Relaxed point defects in IrN2 (P21/c)

Each is one defect in a periodic cell, named by the atoms that it adds and removes. Nearby atoms may have rearranged, and its site needn't be the most stable one. Unless it was free, the lattice is the bulk crystal's, which may come from another functional.

One interstitial Co atom (CoIr24N48, net moment 3 μB), relaxed in r2SCAN with the lattice free:
73
Lattice="-6.4411 -4.9239 4.659 -6.4238 4.9009 4.6586 11.0403 0.0201 -18.6691" pbc="T T T"
N 9.829 -0.482 -17.737
N 8.927 0.423 -17.09
Ir 8.655 0.012 -15.064
N 5.896 -2.044 -13.261
N 3.415 -0.491 -13.064
Ir 5.408 0.004 -12.964
Ir 3.043 -2.466 -12.69
Ir 3.056 2.439 -12.732
N 5.012 -2.955 -12.59
N 5.068 1.971 -12.624
N 2.525 0.412 -12.409
N 5.207 -0.434 -10.898
N 2.491 2.923 -10.864
N 2.639 -1.992 -10.726
Ir 2.285 -0.013 -10.37
N 4.34 0.478 -10.262
N 1.655 1.983 -10.172
N 1.735 -2.895 -10.075
Co 3.202 2.812 -9.172
N -0.455 -2.046 -8.616
N 1.841 -0.485 -8.394
Ir -1.033 -0.021 -8.316
Ir 3.835 -0.037 -8.263
Ir 1.505 -2.46 -8.021
Ir 1.321 2.438 -7.891
N 3.269 1.748 -7.757
N 0.94 -4.463 -7.709
N 0.901 0.388 -7.707
N -1.188 -0.408 -6.296
N 1.162 -1.976 -6.055
Ir -1.564 -2.446 -6.039
Ir -1.788 2.429 -5.966
N 1.069 2.916 -5.992
Ir 0.758 -0.011 -5.664
N -2.148 0.455 -5.613
N 2.762 0.455 -5.55
N 0.308 -2.892 -5.38
N 0.172 2.012 -5.356
N -1.607 -1.79 -4.094
N -1.987 2.864 -3.921
N 0.407 -0.458 -3.693
N -4.627 -0.447 -3.707
Ir -2.442 0.036 -3.619
Ir 0.039 -2.447 -3.335
Ir -0.023 2.455 -3.339
N -2.879 1.97 -3.238
N -0.512 0.436 -3.037
N -2.767 -0.455 -1.564
N -2.767 4.455 -1.57
Ir -3.336 -2.5 -1.256
Ir -3.294 2.434 -1.295
Ir -5.673 -0.014 -1.013
Ir -0.788 -0.022 -1.018
N -3.659 0.447 -0.923
N -1.335 2.014 -0.723
N -3.563 -2.037 0.771
N -3.519 2.861 0.76
N -6.11 -0.488 0.946
Ir -4.094 -0.018 1.046
N -4.452 -2.942 1.415
N -4.402 1.954 1.427
N -7.007 0.414 1.593
N -4.361 -0.44 3.088
N -6.887 -1.999 3.277
N -6.857 2.908 3.263
Ir -4.909 -2.482 3.375
Ir -4.835 2.435 3.38
Ir -7.239 -0.024 3.639
N -5.231 0.463 3.747
N -7.764 2.002 3.915
Ir -10.49 -0.022 5.714
N -10.728 -0.456 7.754
N -11.648 0.437 8.403
